Relaxed point defects in Ni3Ir7 (C2/m)

Each is one defect in a periodic cell, named by the atoms that it adds and removes. Nearby atoms may have rearranged, and its site needn't be the most stable one. Unless it was free, the lattice is the bulk crystal's, which may come from another functional.

One Ni vacancy (Ir42Ni17, net moment 27.6 μB), relaxed in r2SCAN:
59
Lattice="5.6959 -5.6497 5.2276 11.3917 0 10.4552 -2.1658 0 10.4329" pbc="T T T"
Ni 0.008 0 0.009
Ir -0.535 0 2.597
Ir 3.075 -1.856 4.649
Ni 5.704 -1.893 5.237
Ni -1.077 0 5.205
Ir 1.531 0 5.769
Ir 4.121 -3.754 6.24
Ir 4.112 0 6.248
Ir 6.754 -3.782 6.813
Ir 6.747 0 6.808
Ni 2.579 -1.884 7.318
Ir 5.153 -1.888 7.837
Ni 0.956 0 8.347
Ni 7.729 -1.9 8.358
Ir 3.564 -3.77 8.865
Ir 3.561 0 8.873
Ir 6.198 -3.782 9.41
Ir 6.187 0 9.425
Ir 8.771 -3.794 9.876
Ir 2.001 -1.884 9.885
Ir 8.778 0 9.887
Ni 4.616 -1.887 10.444
Ni 11.399 -3.757 10.465
Ir 7.225 -1.89 11.008
Ir 0.439 0 11.015
Ir 3.044 -3.773 11.46
Ir 9.816 -1.896 11.468
Ir 3.028 0 11.477
Ir 5.664 -3.767 12.016
Ir 12.45 -1.867 12.041
Ir 5.667 0 12.023
Ni 8.275 -3.766 12.546
Ni 1.483 -1.871 12.536
Ni 8.285 0 12.54
Ir 10.849 -3.762 13.064
Ir 4.069 -1.884 13.051
Ni 13.425 -3.75 13.586
Ni 6.646 -1.889 13.572
Ir 2.478 -3.764 14.082
Ir 9.26 -1.879 14.092
Ir 2.454 0 14.087
Ir 5.107 -3.764 14.637
Ir 11.893 -1.868 14.638
Ir 5.089 0 14.641
Ir 7.697 -3.766 15.112
Ir 7.682 0 15.1
Ni 10.312 -3.763 15.672
Ir 12.921 -3.76 16.235
Ir 6.144 -1.887 16.23
Ir 8.74 -1.877 16.688
Ir 11.36 -1.882 17.243
Ni 7.179 -3.779 17.764
Ni 7.189 0 17.76
Ir 9.765 -3.765 18.278
Ir 9.765 0 18.281
Ni 12.342 -3.761 18.799
Ir 8.174 -1.886 19.31
Ir 10.802 -1.886 19.865
Ir 11.84 -3.763 21.457

One Ir vacancy (Ir41Ni18, net moment 28.3 μB), relaxed in r2SCAN:
59
Lattice="5.6959 -5.6497 5.2276 11.3917 0 10.4552 -2.1658 0 10.4329" pbc="T T T"
Ni 2.056 0 3.141
Ir 3.102 -1.853 4.667
Ir 1.506 0 5.792
Ir 4.103 0 6.22
Ir 4.129 -3.765 6.253
Ir 6.753 -3.772 6.809
Ir 6.715 0 6.76
Ni 2.57 -1.884 7.323
Ir 5.156 -1.886 7.828
Ni 7.737 -1.887 8.339
Ni 0.947 0 8.35
Ir 3.562 -3.763 8.874
Ir 3.563 0 8.867
Ir 6.189 -3.776 9.418
Ir 6.202 0 9.402
Ir 8.797 -3.797 9.895
Ir 1.998 -1.889 9.891
Ir 8.792 0 9.878
Ni 4.616 -1.881 10.441
Ni -2.16 0 10.435
Ir 7.245 -1.908 10.986
Ir 0.473 0 11.027
Ir 3.022 -3.761 11.474
Ir 9.825 -1.885 11.48
Ir 3.053 0 11.492
Ir 5.636 -3.742 12.03
Ir 12.449 -1.878 12.037
Ir 5.694 0 11.991
Ni 8.28 0 12.537
Ni 8.266 -3.766 12.551
Ni 1.503 -1.852 12.568
Ir 10.852 -3.764 13.056
Ir 4.058 -1.836 13.067
Ir 10.844 0 13.067
Ni 13.433 -3.763 13.567
Ni 6.655 -1.884 13.565
Ir 2.482 -3.729 14.089
Ir 9.258 -1.886 14.102
Ir 5.105 -3.769 14.646
Ir 11.884 -1.874 14.646
Ir 5.089 0 14.607
Ir 7.694 -3.761 15.119
Ir 7.664 0 15.096
Ni 3.515 -1.852 15.64
Ni 10.312 -3.769 15.668
Ni 10.282 0 15.672
Ir 12.941 -3.742 16.213
Ir 6.128 -1.887 16.216
Ir 8.718 -1.889 16.701
Ir 11.332 -1.908 17.258
Ni 7.199 -3.798 17.796
Ni 7.176 0 17.761
Ir 9.754 -3.814 18.294
Ir 9.753 0 18.291
Ni 12.351 -3.766 18.793
Ir 8.178 -1.921 19.316
Ir 10.801 -1.881 19.873
Ni 9.211 -3.798 20.868
Ir 11.824 -3.763 21.443
